Relaxed surfaces of MoNiBi4 (P21212)

Miller indices refer to the conventional cell with roughly a = 6.2 Å, b = 7.0 Å, c = 6.7 Å. A slab's termination, or an adsorbate's site, needn't be the most stable one. Unless it was free, the lattice is the bulk crystal's, which may come from another functional.

A (021) slab (64 Bi, 16 Mo and 16 Ni atoms), relaxed in r2SCAN+rVV10 with the first 36 atoms held:
96
Lattice="12.3002 0 0 6.1532 15.5827 0 0 0 26.5786" pbc="T T F"
Bi 8.119 10.497 11.128
Bi 14.269 10.497 11.128
Bi 4.312 6.604 11.424
Bi 10.462 6.604 11.424
Ni 6.15 8.676 11.399
Ni 12.3 8.676 11.399
Bi 7.383 4.244 12.019
Bi 13.533 4.244 12.019
Ni 3.074 2.185 12.054
Ni 9.224 2.185 12.054
Bi 5.034 0.346 12.312
Bi 11.184 0.346 12.312
Mo 6.15 11.515 12.83
Mo 12.3 11.515 12.83
Bi 7.988 13.677 12.85
Bi 14.138 13.677 12.85
Bi 4.181 9.541 13.024
Bi 10.331 9.541 13.024
Bi 7.263 7.511 13.555
Bi 13.413 7.511 13.555
Bi 4.914 3.381 13.731
Bi 11.064 3.381 13.731
Mo 3.074 5.523 13.737
Mo 9.224 5.523 13.737
Bi 1.966 1.126 14.26
Bi 8.116 1.126 14.26
Ni 6.15 14.888 14.531
Ni 12.3 14.888 14.531
Bi 10.462 12.816 14.557
Bi 16.613 12.816 14.557
Ni 9.224 8.396 15.186
Ni 15.374 8.396 15.186
Bi 7.383 10.456 15.152
Bi 13.533 10.456 15.152
Bi 5.034 6.558 15.445
Bi 11.184 6.558 15.445
Bi 8.331 10.181 7.513
Bi 14.481 10.181 7.513
Bi 5.137 10.498 7.847
Bi 11.287 10.498 7.847
Bi 1.818 4.134 7.88
Bi 7.968 4.134 7.88
Bi 4.631 7.024 7.917
Bi 10.781 7.024 7.917
Bi 4.586 0.6 8.511
Bi 10.736 0.6 8.511
Bi 7.558 13.521 8.561
Bi 13.708 13.521 8.561
Ni 6.114 2.652 8.854
Ni 12.265 2.652 8.854
Ni 9.336 11.783 9.281
Ni 15.486 11.783 9.281
Bi 7.764 7.694 9.521
Bi 13.914 7.694 9.521
Mo 6.163 5.365 9.565
Mo 12.313 5.365 9.565
Bi 3.993 3.523 9.933
Bi 10.143 3.523 9.933
Mo 4.118 9.059 9.999
Mo 10.268 9.059 9.999
Mo 9.366 14.719 10.374
Mo 15.516 14.719 10.374
Bi 1.234 1.118 10.464
Bi 7.384 1.118 10.464
Bi 5.216 12.769 10.49
Bi 11.366 12.769 10.49
Bi 4.295 0.349 16.132
Bi 10.445 0.349 16.132
Bi 2.145 4.254 16.086
Bi 8.295 4.254 16.086
Mo 6.289 2.305 16.187
Mo 12.439 2.305 16.187
Mo 7.187 8.009 16.591
Mo 13.337 8.009 16.591
Bi 7.082 13.516 16.628
Bi 13.232 13.516 16.628
Mo 9.211 11.59 17.028
Mo 15.361 11.59 17.028
Bi 4.707 9.343 17.079
Bi 10.857 9.343 17.079
Ni 6.264 5.254 17.275
Ni 12.414 5.254 17.275
Ni 9.173 14.398 17.712
Ni 15.323 14.398 17.712
Bi 4.493 3.513 18.013
Bi 10.643 3.513 18.013
Bi 1.473 0.845 18.096
Bi 7.623 0.845 18.096
Bi 8.208 6.511 18.709
Bi 14.358 6.511 18.709
Bi 7.68 10.023 18.714
Bi 13.83 10.023 18.714
Bi 11.022 12.92 18.651
Bi 17.172 12.92 18.651
Bi 5.252 6.837 19.063
Bi 11.402 6.837 19.063
